Relaxed structures: amorphous SiO2/HfO2 with an oxide layer of 50% Ti and 50% W

Each slab has the added oxide between SiO2 below and HfO2 above. Learned potentials melted, quenched and relaxed it. DFT then relaxed only its middle, for up to 12 steps.

A slab (Hf24O116Si24Ti4W4), relaxed in r2SCAN:
172
Lattice="10.5 0 0 0 10.5 0 0 0 30" pbc="T T F"
O 3.967 4.629 5.234
O 3.258 1.998 5.469
O 1.226 3.705 5.526
O 4.621 7.228 5.567
Si 2.859 3.557 5.829
O 6.643 5.344 5.897
Si 5.016 5.669 5.981
O 6.356 9.007 6.232
O 9.648 1.973 6.298
O 9.304 4.615 6.277
O 8.404 7.239 6.335
O 3.869 9.921 6.286
Si 10.417 3.417 6.508
Si 4.815 8.59 6.501
O 8.76 9.915 6.459
Si 3.644 0.997 6.716
Si 8.084 5.656 6.662
Si 7.81 8.662 6.864
Si 8.967 0.831 7.246
O 5.014 1.647 7.305
O 2.965 3.715 7.441
O 4.716 5.544 7.559
O 7.546 1.38 7.805
O 2.458 1.23 7.858
O 0.539 3.223 8.027
O 4.599 8.04 8.03
O 2.336 6.853 8.214
O 8.011 5.58 8.29
Si 2.073 2.758 8.393
O 9.85 0.458 8.541
Si 6.07 1.26 8.452
Si 3.93 6.607 8.457
O 7.625 8.585 8.497
O 5.637 10.237 8.82
O 10.43 6.488 9.014
O 0.984 8.976 9.106
Si 1.236 7.376 9.301
Si 8.961 5.899 9.622
Si 6.669 9.257 9.614
O 5.917 2.307 9.66
Si 0.202 10.234 9.668
O 2.444 3.218 9.882
O 4.159 6.143 9.986
O 9.311 4.343 10.239
O 1.195 0.845 10.339
O 7.438 10.42 10.44
O 8.338 6.795 10.729
O 5.898 8.377 10.73
O 1.988 7.333 10.793
O 9.828 9.827 10.977
Si 5.845 2.718 11.197
O 9.009 1.836 11.317
Si 3.273 6.465 11.301
Si 8.72 3.445 11.406
Si 2.863 3.597 11.381
Si 8.606 0.271 11.453
O 4.453 3.426 11.537
O 3.382 0.364 11.574
O 7.116 3.61 11.605
Si 1.897 0.972 11.756
O 2.59 5.099 11.883
O 5.831 1.38 12.151
O 2.01 2.503 12.279
Si 5.616 8.146 12.3
O 4.339 7.114 12.377
Si 4.598 0.469 12.63
O 1.116 0.029 12.931
O 9.454 3.817 12.865
O 5.051 9.506 13.03
O 8.175 10.392 12.966
O 6.979 7.953 13.214
O 3.943 1.24 13.938
Si 7.96 9.071 13.886
O 9.566 8.528 14.002
O 1.819 7.9 14.246
W 0.695 9.457 14.338
O 4.69 3.999 14.36
O 7.318 4.304 14.451
W 8.97 4.006 14.623
W 4.674 2.481 15.1
O 9.904 5.511 15.181
O 7.277 9.653 15.289
O 9.415 2.438 15.416
O 10.093 10.462 15.366
O 6.339 1.967 15.519
O 2.014 10.087 15.528
O 2.494 5.593 15.799
W 2.397 7.276 15.94
Ti 6.484 0.238 16.531
O 4.535 0.257 16.463
O 3.996 7.912 16.484
O 3.714 2.674 16.617
O 0.793 7.751 16.706
Ti 9.88 1.103 16.781
O 8.148 7.228 16.834
Ti 2.808 0.637 16.902
O 1.099 1.784 16.946
O 8.327 4.346 16.916
Ti 9.341 5.885 16.91
O 8 1.096 17.249
O 6.247 9.525 18.088
O 10.106 10.081 18.126
O 10.492 4.891 18.168
O 2.588 9.704 18.209
O 5.95 1.696 18.416
Hf 7.686 3.01 18.363
O 6.008 4.218 18.422
O 2.744 4.284 18.52
O 6.048 7.01 18.548
O 2.614 7.126 18.48
O 2.812 1.678 18.639
O 9.683 2.23 18.585
Hf 7.77 8.103 18.623
Hf 4.406 8.232 18.577
Hf 1.065 3.146 18.732
O 9.684 7.236 18.713
Hf 0.89 8.384 18.761
Hf 4.385 3.091 18.88
O 8.093 4.506 19.804
Hf 6.235 0.393 19.942
Hf 9.674 0.562 19.927
O 8.027 9.759 19.924
Hf 6.199 5.579 19.988
Hf 9.816 5.631 20.027
Hf 2.687 5.68 20.018
O 4.469 9.729 19.993
Hf 2.683 0.326 20.087
O 7.845 1.777 20.346
O 0.92 9.746 20.278
O 0.968 1.781 20.39
O 0.959 4.444 20.398
O 4.436 4.511 20.362
O 0.988 7.044 20.441
O 7.836 6.99 20.42
O 4.36 7.055 20.387
O 4.47 1.762 20.505
O 2.686 0.636 22.108
O 6.183 0.638 22.106
O 9.681 0.635 22.103
O 2.685 5.886 22.106
O 6.179 5.886 22.108
O 9.684 5.885 22.104
O 2.687 3.163 22.299
O 6.18 3.164 22.3
O 9.685 3.161 22.299
O 2.686 8.412 22.299
O 6.182 8.414 22.298
O 9.684 8.413 22.298
Hf 0.936 2.047 22.586
Hf 4.433 2.046 22.59
Hf 7.932 2.047 22.588
Hf 0.934 7.298 22.585
Hf 4.434 7.296 22.589
Hf 7.933 7.298 22.588
Hf 2.686 4.632 23.69
Hf 6.183 4.632 23.692
Hf 9.685 4.633 23.687
Hf 2.686 9.882 23.691
Hf 6.184 9.883 23.69
Hf 9.685 9.885 23.688
O 0.93 0.678 24.06
O 4.438 0.676 24.066
O 7.936 0.677 24.063
O 0.937 3.485 24.114
O 4.432 3.482 24.121
O 7.933 3.483 24.114
O 0.931 5.927 24.057
O 4.434 5.925 24.064
O 7.936 5.924 24.058
O 0.936 8.737 24.112
O 4.435 8.734 24.117
O 7.933 8.735 24.114

A slab (Hf24O116Si24Ti4W4), relaxed in r2SCAN:
172
Lattice="10.5 0 0 0 10.5 0 0 0 30" pbc="T T F"
O 2.502 4.258 5.174
O 5.231 5.897 5.396
O 10.445 3.09 5.593
Si 3.899 4.96 5.824
O 7.493 2.953 6.018
O 7.966 6.501 6.053
Si 1.437 3.488 6.187
O 4.702 3.563 6.151
Si 9.06 3.06 6.533
Si 6.396 6.218 6.54
O 0.376 6.528 6.566
O 3.147 6.063 6.796
O 2.119 2.193 6.851
Si 6.14 3.351 6.9
Si 9.309 6.097 6.936
O 9.16 4.525 7.177
O 5.918 7.503 7.396
O 1.319 4.409 7.547
O 6.425 4.864 7.477
Si 1.668 5.991 7.487
O 9.197 1.808 7.566
O 5.834 2.175 7.97
O 5.696 10.062 8.134
O 3.481 0.656 8.216
Si 2.323 1.757 8.404
O 9.209 6.753 8.384
Si 5.029 0.92 8.634
Si 6.169 8.598 8.556
O 7.749 8.847 8.747
O 0.892 1.212 8.925
Si 9.854 1.72 9.049
O 1.892 6.64 8.966
O 2.762 2.951 9.43
O 0.618 9.002 9.386
Si 8.446 7.593 9.547
O 9.394 2.978 9.896
Si 1.69 7.915 9.918
O 9.39 0.442 10.009
O 5.546 8.288 9.967
O 3.022 8.813 10.059
O 5.258 1.135 10.241
O 7.454 6.566 10.324
Si 10.144 9.623 10.557
O 9.172 8.337 10.777
Si 2.351 3.543 10.892
O 0.831 4.123 11.005
Si 4.324 8.529 10.953
Si 9.806 3.644 11.306
O 3.333 4.719 11.346
O 1.254 7.292 11.36
O 8.638 4.703 11.56
Si 7.348 5.675 11.667
O 4.163 7.132 11.651
O 5.834 5.089 11.756
O 2.549 2.318 11.939
O 7.3 10.408 11.88
W 5.807 0.691 11.983
O 0.494 9.669 11.982
O 4.572 9.732 11.989
Si 4.362 5.641 12.158
O 6.252 2.386 12.59
O 9.828 2.719 12.663
Si 0.965 8.23 12.66
O 7.518 6.325 13.151
O 2.347 8.184 13.548
Si 2.574 2.537 13.554
O 3.958 5.907 13.729
O 10.347 7.656 13.672
O 5.28 0.672 13.91
O 1.412 3.643 13.925
O 4.005 3.136 13.998
Si 10.353 3.219 14.123
O 2.274 1.102 14.216
O 6.552 4.192 14.445
W 5.719 2.36 14.546
O 9.394 4.556 14.477
Si 3.083 7.056 14.481
W 7.84 5.468 14.842
O 8.156 7.282 15.305
Ti 9.759 8.23 15.303
O 7.227 1.756 15.39
O 10.343 2.2 15.371
O 4.117 8.008 15.394
O 10.387 9.916 15.425
O 2.046 6.336 15.464
Hf 1.467 0.55 15.887
O 4.827 2.17 16.174
O 7.488 5.249 16.591
O 0.059 7.492 16.719
O 2.015 2.395 16.754
O 2.83 9.885 16.903
O 5.763 9.991 16.865
O 4.974 4.604 16.998
O 10.245 4.669 16.996
Ti 1.034 5.973 16.985
W 4.534 8.737 17.024
Ti 3.699 3.346 17.193
Hf 7.373 0.974 17.284
Ti 0.097 2.842 17.266
O 5.603 7.396 17.517
O 8.976 2.245 17.606
O 2.497 4.897 17.591
O 0.638 0.723 17.974
O 8.593 10.031 18.05
Hf 6.2 5.472 18.244
O 3.568 8.342 18.679
O 6.567 1.792 18.755
Si 9.947 10.399 18.835
O 3.778 3.161 19.012
O 0.725 6.176 18.997
O 7.847 6.636 18.993
O 0.541 3.53 19.102
Hf 2.428 10.133 19.083
O 4.179 0.373 19.219
O 7.507 4.175 19.2
O 0.427 9.104 19.177
Hf 9.331 4.969 19.423
Hf 2.584 4.872 19.61
O 4.533 5.855 19.606
O 9.652 0.913 20.092
O 2.133 1.067 20.512
Hf 7.281 2.441 20.534
Hf 4.297 1.838 20.598
Hf 0.608 7.579 20.581
Hf 4.033 7.566 20.575
Hf 0.568 2.267 20.679
Hf 7.806 7.688 20.658
O 9.446 6.294 20.915
O 2.339 6.407 20.908
O 5.887 8.337 20.939
O 2.381 8.897 20.932
O 9.278 3.53 21.011
O 5.983 1.007 21.118
O 5.715 3.531 21.067
O 2.222 3.605 21.122
O 9.309 8.841 21.078
O 0.566 2.394 22.72
O 4.063 2.394 22.72
O 7.565 2.396 22.719
O 0.567 7.644 22.722
O 4.064 7.644 22.723
O 7.568 7.645 22.722
O 0.571 4.921 22.916
O 4.07 4.92 22.916
O 7.571 4.923 22.914
O 0.57 10.17 22.916
O 4.069 10.17 22.916
O 7.57 10.171 22.913
Hf 2.32 3.806 23.206
Hf 5.82 3.807 23.203
Hf 9.32 3.808 23.204
Hf 2.319 9.056 23.207
Hf 5.819 9.058 23.205
Hf 9.319 9.057 23.206
Hf 0.57 1.143 24.304
Hf 4.07 1.143 24.304
Hf 7.57 1.144 24.302
Hf 0.572 6.392 24.306
Hf 4.072 6.391 24.306
Hf 7.571 6.392 24.305
O 2.316 2.436 24.679
O 5.817 2.437 24.675
O 9.317 2.437 24.675
O 2.322 5.244 24.731
O 5.822 5.245 24.73
O 9.321 5.246 24.73
O 2.317 7.686 24.681
O 5.817 7.687 24.678
O 9.319 7.687 24.679
O 2.32 10.495 24.73
O 5.821 10.496 24.729
O 9.319 10.495 24.73

A slab (Hf24O116Si24Ti4W4), relaxed in r2SCAN:
172
Lattice="10.5 0 0 0 10.5 0 0 0 30" pbc="T T F"
O 4.016 4.548 5.435
O 9.2 5.596 5.506
O 5.059 8.904 5.515
O 6.581 5.103 5.641
O 1.372 5.433 5.554
O 3.246 7.139 5.614
O 7.426 7.683 5.68
O 5.934 2.507 5.798
O 7.062 10.428 5.753
O 8.515 2.015 5.902
O 2.529 9.743 5.893
Si 2.9 5.617 6.022
O 0.161 3.307 6.074
Si 5.436 4.038 6.106
Si 7.759 6.128 6.089
O 0.315 0.647 6.204
Si 0.003 4.905 6.228
Si 3.629 8.592 6.186
Si 6.535 8.962 6.181
Si 7.073 1.446 6.332
Si 9.963 1.967 6.604
Si 1.467 10.311 6.977
O 2.956 5.472 7.647
O 5.168 4.098 7.721
O 7.894 6.068 7.7
O 0.84 8.974 7.696
O 10.377 5.223 7.827
O 3.792 8.636 7.822
O 6.391 8.9 7.82
O 7.075 1.338 7.95
O 2.117 0.875 8.051
O 9.82 1.981 8.224
O 5.305 6.587 8.181
Si 4.356 5.309 8.445
O 4.625 1.343 8.53
Si 5.158 8.145 8.563
Si 9.157 5.873 8.679
Si 10.412 8.764 9.031
O 9.625 7.36 9.129
O 9.426 10.039 9.062
Si 3.179 1.161 9.232
Si 6.099 1.595 9.222
Si 9.636 1.068 9.545
O 6.567 3.051 9.827
O 8.827 4.757 9.755
O 2.723 2.473 10.084
O 4.173 5.122 10.061
O 5.078 8.229 10.142
O 3.384 0.045 10.421
O 0.447 1.358 10.424
O 0.771 8.893 10.393
O 5.934 0.57 10.498
Si 7.574 4.138 10.535
O 8.406 1.34 10.563
O 6.655 5.412 10.86
Si 1.461 2.404 11.118
O 0.92 3.971 11.195
Si 5.139 5.228 11.386
Si 4.651 0.224 11.453
O 2.808 7.843 11.544
Si 4.399 7.987 11.593
Si 1.243 8.093 11.684
O 0.48 6.65 11.761
O 8.291 3.539 11.858
Si 8.256 1.927 12.091
O 4.889 6.592 12.227
O 5.131 3.91 12.318
O 4.81 9.364 12.339
O 4.35 1.418 12.504
O 1.624 1.932 12.638
W 0.937 5.064 12.701
O 6.819 1.74 12.796
O 9.377 1.304 13.025
Si 5.413 2.499 13.054
O 2.575 5.042 13.129
O 0.931 8.866 13.105
O 0.05 3.933 13.758
Hf 0.345 1.864 14.193
O 0.507 6.517 14.321
O 5.363 2.775 14.661
O 9.094 8.413 14.73
W 0.27 8.208 14.754
O 1.991 2.644 15.329
O 0.602 10.44 15.318
O 9.539 2.482 15.64
O 5.947 0.424 16.2
O 2.693 5.173 16.173
Ti 5.686 2.166 16.306
O 8.203 5.226 16.319
O 3.077 10.029 16.346
O 0.901 8.218 16.579
W 2.297 3.636 16.759
Ti 8.977 3.668 16.802
O 7.398 8.09 16.929
W 1.482 10.145 16.942
O 7.252 2.688 17.143
O 4.06 2.741 17.235
Ti 6.727 9.688 17.346
O 0.519 3.775 17.418
O 1.488 1.314 17.654
Hf 7.633 6.387 17.849
O 10.428 9.718 18.437
O 5.598 6.55 18.551
O 9.476 6.812 18.588
O 5.437 9.273 18.582
O 7.695 10.496 18.603
O 8.701 4.306 18.687
O 2.432 9.2 18.695
O 2.536 3.886 18.823
O 2.396 6.68 18.774
O 9.425 1.878 19.015
O 5.817 3.944 18.968
Hf 0.647 7.821 18.953
Hf 4.092 7.784 19.125
Ti 4.245 2.8 19.245
Hf 0.828 2.462 19.291
Hf 7.483 2.56 19.316
O 5.561 1.501 19.398
O 2.913 1.568 19.817
O 7.557 6.35 20.136
Hf 9.319 10.486 20.155
Hf 2.329 5.309 20.349
Hf 9.288 5.356 20.331
Hf 6.188 10.248 20.339
Hf 5.835 5.341 20.373
Hf 2.254 10.301 20.429
O 0.587 6.368 20.503
O 0.59 0.99 20.639
O 0.62 3.879 20.724
O 4.09 6.466 20.67
O 7.677 1.159 20.796
O 4.09 3.873 20.822
O 0.624 8.963 20.764
O 7.742 9.09 20.813
O 4.144 9.229 20.766
O 7.612 3.898 20.882
O 2.38 5.004 22.463
O 5.882 5.005 22.462
O 9.38 5.004 22.462
O 2.379 10.256 22.475
O 5.882 10.255 22.472
O 9.378 10.256 22.477
O 2.38 2.475 22.662
O 5.878 2.476 22.663
O 9.379 2.477 22.663
O 2.38 7.73 22.667
O 5.879 7.729 22.666
O 9.38 7.729 22.667
Hf 0.63 3.59 22.944
Hf 4.129 3.59 22.946
Hf 7.628 3.591 22.945
Hf 0.63 8.844 22.959
Hf 4.13 8.842 22.957
Hf 7.63 8.843 22.958
Hf 2.379 6.252 24.049
Hf 5.879 6.252 24.049
Hf 9.379 6.251 24.049
Hf 2.379 1.007 24.057
Hf 5.879 1.005 24.056
Hf 9.378 1.008 24.058
O 0.629 4.956 24.419
O 4.131 4.956 24.419
O 7.632 4.957 24.419
O 0.63 10.21 24.434
O 4.134 10.208 24.431
O 7.627 10.21 24.433
O 4.128 2.15 24.477
O 0.63 2.152 24.474
O 7.627 2.152 24.475
O 0.63 7.396 24.478
O 4.128 7.396 24.479
O 7.627 7.397 24.478

A slab (Hf24O116Si24Ti4W4), relaxed in r2SCAN:
172
Lattice="10.5 0 0 0 10.5 0 0 0 30" pbc="T T F"
O 6.726 3.791 5.203
O 4.233 2.712 5.273
O 1.91 1.123 5.662
O 9.252 4.657 5.699
Si 5.255 3.833 5.888
O 4.84 5.424 5.867
O 0.233 6.815 6.016
O 0.331 9.541 6.038
Si 3.357 1.663 6.189
Si 7.985 3.82 6.231
O 4.16 0.255 6.417
O 8.288 2.269 6.549
O 8.543 8.26 6.491
Si 10.364 5.351 6.654
Si 10.164 8.204 6.651
Si 1.011 0.326 6.764
O 1.026 4.237 6.797
O 6.202 9.382 6.891
O 4.175 7.852 7.023
Si 4.406 6.244 7.232
Si 4.647 9.438 7.27
O 10.489 1.35 7.469
O 2.946 2.609 7.47
O 5.408 3.419 7.484
Si 7.622 9.087 7.544
O 7.623 4.59 7.621
O 3.037 5.492 7.623
Si 8.918 1.454 7.787
Si 2.288 4.052 7.798
O 8.337 10.475 7.881
O 1.908 10.267 7.988
O 9.9 5.67 8.186
O 10.433 8.205 8.265
O 5.475 5.844 8.441
Si 6.268 4.406 8.474
O 4.267 9.809 8.811
O 7.386 8.302 8.93
O 8.599 2.178 9.185
Si 10.288 6.881 9.192
Si 2.854 10.354 9.309
O 2.117 4.221 9.432
O 6.72 3.82 9.916
O 1.113 6.557 10.045
O 3.347 1.222 10.07
O 9.021 6.907 10.238
O 2.104 9.34 10.313
Si 7.45 2.423 10.388
Si 2.327 5.559 10.398
O 3.699 6.489 10.418
Si 7.654 7.774 10.402
O 0.076 0.513 10.765
O 6.034 1.565 10.823
O 6.315 7.031 10.9
Si 4.398 1.831 11.169
O 4.316 3.429 11.311
O 7.904 9.031 11.392
Si 0.968 9.745 11.366
O 8.568 2.343 11.606
Si 4.847 6.885 11.553
O 10.436 8.618 11.835
O 2.355 4.974 11.94
Si 9.858 1.388 11.969
Si 3.805 4.446 12.463
O 4.942 5.575 12.522
Si 9.037 9.129 12.544
O 3.606 1.453 12.599
O 4.452 8.093 12.559
O 0.708 2.083 12.655
O 1.749 10.206 12.701
O 9.233 0.219 12.933
Si 2.07 1.219 13.124
O 8.639 8.186 13.764
O 3.706 3.896 14.009
Ti 4.316 8.176 14.45
O 0.415 6.826 14.733
O 1.964 1.28 14.766
O 3.974 6.393 15.053
O 0.05 9.475 15.065
O 2.773 8.67 15.176
Ti 9.478 7.688 15.325
O 5.604 8.941 15.355
W 0.495 0.534 15.685
O 9.601 1.621 15.652
W 3.765 4.642 15.746
O 8.114 6.237 15.782
Hf 1.881 7.147 16.115
O 2.115 4.949 16.24
O 7.154 0.771 16.375
O 8.324 8.831 16.425
O 4.16 3.147 16.698
Ti 6.784 9.541 16.734
O 5.025 5.398 17.015
O 7.027 3.959 17.076
O 0.177 7.502 17.139
Hf 8.174 2.248 17.166
W 7.221 5.873 17.259
O 0.774 0.279 17.376
O 9.768 3.657 17.432
O 4.679 0.372 17.614
O 6.304 7.446 17.594
O 2.972 7.094 17.813
O 8.554 6.033 18.447
Hf 5.187 3.628 18.46
O 9.07 1.594 18.808
O 6.589 2.064 18.82
Hf 4.622 6.854 18.811
O 6.76 9.783 18.789
Ti 10.446 3.646 19.015
O 6.232 5.356 19.114
O 9.276 9.066 19.051
O 1.093 2.085 19.18
O 0.739 5.381 19.186
Hf 10.467 7.396 19.172
O 1.312 9.016 19.227
W 5.126 0.245 19.267
O 3.735 4.805 19.326
O 4.458 8.918 19.317
Hf 10.483 0.175 19.443
O 4.223 2.153 19.512
O 9.018 3.823 20.241
Hf 7.805 2.013 20.543
Hf 2.292 5.506 20.548
Hf 7.848 9.005 20.506
Hf 2.507 1.919 20.59
Hf 7.69 5.563 20.567
O 3.69 7.031 20.643
Hf 2.749 8.856 20.589
O 3.731 0.184 20.663
O 9.025 7.167 20.652
O 9.01 0.266 20.905
O 6.423 0.355 20.976
O 1.214 7.246 20.997
O 6.543 7.315 20.951
O 1.283 0.29 21.052
O 1.563 3.699 21.09
O 6.611 3.704 21.078
O 2.449 2.005 22.679
O 7.699 2.007 22.678
O 2.446 5.495 22.68
O 7.697 5.497 22.68
O 2.444 8.996 22.676
O 7.694 9.001 22.675
O 5.171 1.998 22.879
O 10.419 1.999 22.873
O 5.169 5.495 22.88
O 10.419 5.498 22.876
O 5.166 8.993 22.873
O 10.418 8.999 22.867
Hf 1.032 0.249 23.159
Hf 6.28 0.245 23.16
Hf 1.035 3.748 23.163
Hf 6.285 3.747 23.167
Hf 1.031 7.248 23.159
Hf 6.28 7.245 23.163
Hf 3.696 1.995 24.266
Hf 8.947 1.997 24.263
Hf 3.695 5.493 24.268
Hf 8.947 5.498 24.265
Hf 3.694 8.992 24.264
Hf 8.946 8.998 24.259
O 2.398 0.249 24.633
O 7.649 0.251 24.632
O 2.402 3.748 24.641
O 7.652 3.751 24.642
O 2.398 7.245 24.635
O 7.65 7.252 24.634
O 4.839 0.24 24.686
O 10.091 0.245 24.684
O 4.844 3.743 24.692
O 10.094 3.746 24.686
O 4.839 7.245 24.69
O 10.091 7.251 24.685

A slab (Hf24O116Si24Ti4W4), relaxed in r2SCAN:
172
Lattice="10.5 0 0 0 10.5 0 0 0 30" pbc="T T F"
O 2.177 1.953 5.038
O 4.917 3.121 5.3
O 10.025 1.533 5.456
O 7.594 2.522 5.552
O 1.139 9.95 5.558
O 7.888 10.375 5.685
Si 1.027 1.058 5.816
Si 3.613 2.255 5.811
O 4.228 0.771 5.985
Si 8.544 1.323 6.101
Si 6.32 3.353 6.137
O 6.665 4.953 6.144
O 7.317 7.693 6.082
O 0.892 7.412 6.297
O 9.104 5.886 6.418
O 3.289 8.769 6.436
O 0.946 4.78 6.639
Si 1.653 8.799 6.605
Si 7.544 6.204 6.725
Si 7.343 9.203 6.685
Si 0.102 6.146 6.946
Si 4.272 9.977 6.955
O 3.107 3.1 7.111
O 5.803 9.532 7.077
O 1.308 1.248 7.422
O 6.145 2.661 7.616
Si 2.081 4.221 7.646
O 8.712 1.345 7.745
O 3.034 5.487 8.002
O 8.376 9.32 7.965
O 1.35 9.315 8.147
O 3.615 0.023 8.34
O 7.179 6.339 8.304
Si 2.012 0.276 8.533
O 10.498 6.438 8.526
Si 8.544 0.18 8.869
O 1.378 3.64 8.961
Si 5.949 3.039 9.181
O 5.155 4.421 9.153
Si 3.997 5.511 9.323
O 4.794 6.907 9.345
Si 6.396 6.919 9.647
O 7.275 0.469 9.799
O 7.403 3.226 9.826
O 9.76 10.218 9.829
O 1.73 1.121 9.903
O 6.59 8.497 10.002
O 5.08 2.019 10.091
O 9.907 2.416 10.143
Si 1.02 2.581 10.127
Si 10.102 6.236 10.064
O 9.203 4.948 10.367
O 9.297 7.586 10.44
Si 8.745 3.434 10.662
O 3.284 5.207 10.745
Si 6.826 9.82 10.853
O 0.903 6.085 10.986
O 6.762 6.134 11.027
Si 9.63 9.069 10.958
O 1.45 3.416 11.463
Si 5.092 1.518 11.636
Si 1.92 4.984 11.587
O 5.618 10.448 11.69
O 0.437 9.057 11.84
O 8.207 9.537 11.78
O 8.559 3.099 12.23
O 3.633 1.646 12.272
O 6.129 2.41 12.513
Ti 6.958 6.479 12.842
O 2.009 5.338 13.15
O 8.396 7.485 13.34
O 5.694 7.659 13.276
O 3.197 8.276 13.29
Hf 1.526 9.26 13.469
O 1.534 0.692 13.724
W 7.569 2.432 13.747
O 7.905 0.669 13.856
Ti 3.072 1.749 14.027
O 6.635 5.14 14.021
Ti 8.406 9.225 13.955
Si 4.36 7.649 14.234
O 10.117 9.388 14.399
O 3.294 3.508 14.492
Si 2.784 5.032 14.545
O 3.969 6.125 14.642
O 4.361 0.68 14.667
O 8.58 3.627 14.715
O 6.355 2.752 15.101
O 2.03 9.265 15.543
O 4.678 8.493 15.572
O 7.824 8.766 15.657
O 9.609 1.43 15.793
W 7.022 4.539 15.823
O 1.805 5.203 15.831
Hf 0.539 0.171 16
O 2.261 1.356 16.075
O 7.809 6.149 16.208
Hf 3.749 10.127 16.172
O 10.302 6.61 16.305
O 5.552 4.729 16.744
W 8.906 7.757 16.782
O 10.089 9.085 17.023
O 7.957 3.677 17.334
W 0.744 5.348 17.414
O 0.725 3.484 17.543
Hf 9.182 2.014 17.62
O 3.902 0.687 17.904
O 7.824 0.74 18.025
O 0.5 0.895 17.998
Hf 2.404 2.218 17.961
O 3.347 3.883 18.211
O 1.845 6.342 18.403
O 9.743 5.323 18.452
O 8.405 7.643 18.463
O 5.501 6.65 18.558
Ti 4.725 5.021 18.762
O 2.31 9.323 19.157
O 5.717 9.388 19.167
O 6.055 4.034 19.368
Hf 8.033 4.321 19.378
O 9.171 2.664 19.664
O 9.323 9.824 19.758
Hf 0.726 10.403 19.849
Hf 4.075 10.423 19.823
Hf 7.331 10.486 19.784
O 2.291 1.523 19.884
O 5.743 1.284 20.125
Hf 2.191 7.403 20.294
Hf 5.691 7.607 20.29
O 3.988 5.889 20.459
O 7.808 5.977 20.526
Hf 9.25 7.779 20.49
O 0.544 6.121 20.655
O 3.977 8.531 20.787
O 0.629 8.595 20.838
O 7.431 8.596 20.843
O 7.574 3.491 21.407
O 0.592 3.4 21.526
O 4.067 3.361 21.511
O 3.91 0.799 21.709
O 0.47 0.878 21.655
O 7.735 0.928 21.678
Hf 5.801 2.397 21.84
Hf 2.325 2.431 21.925
Hf 9.347 2.467 21.925
O 2.3 6.868 22.313
O 5.802 6.867 22.307
O 9.314 6.863 22.312
Hf 0.572 5.33 22.511
Hf 4.072 5.333 22.51
Hf 7.576 5.331 22.509
O 2.321 4.344 23.008
O 5.822 4.347 23.007
O 9.32 4.34 23.017
O 2.305 9.438 22.989
O 5.81 9.44 22.978
O 9.305 9.434 22.992
Hf 0.551 0.036 23.537
Hf 4.052 0.039 23.526
Hf 7.553 0.038 23.538
O 2.311 1.375 23.692
O 5.809 1.374 23.694
O 9.312 1.37 23.71
Hf 2.308 7.77 24.118
Hf 5.808 7.775 24.113
Hf 9.311 7.767 24.12
O 7.562 6.522 24.247
O 0.562 6.516 24.256
O 4.061 6.52 24.25
O 0.557 8.957 24.838
O 4.064 8.961 24.83
O 7.551 8.96 24.838
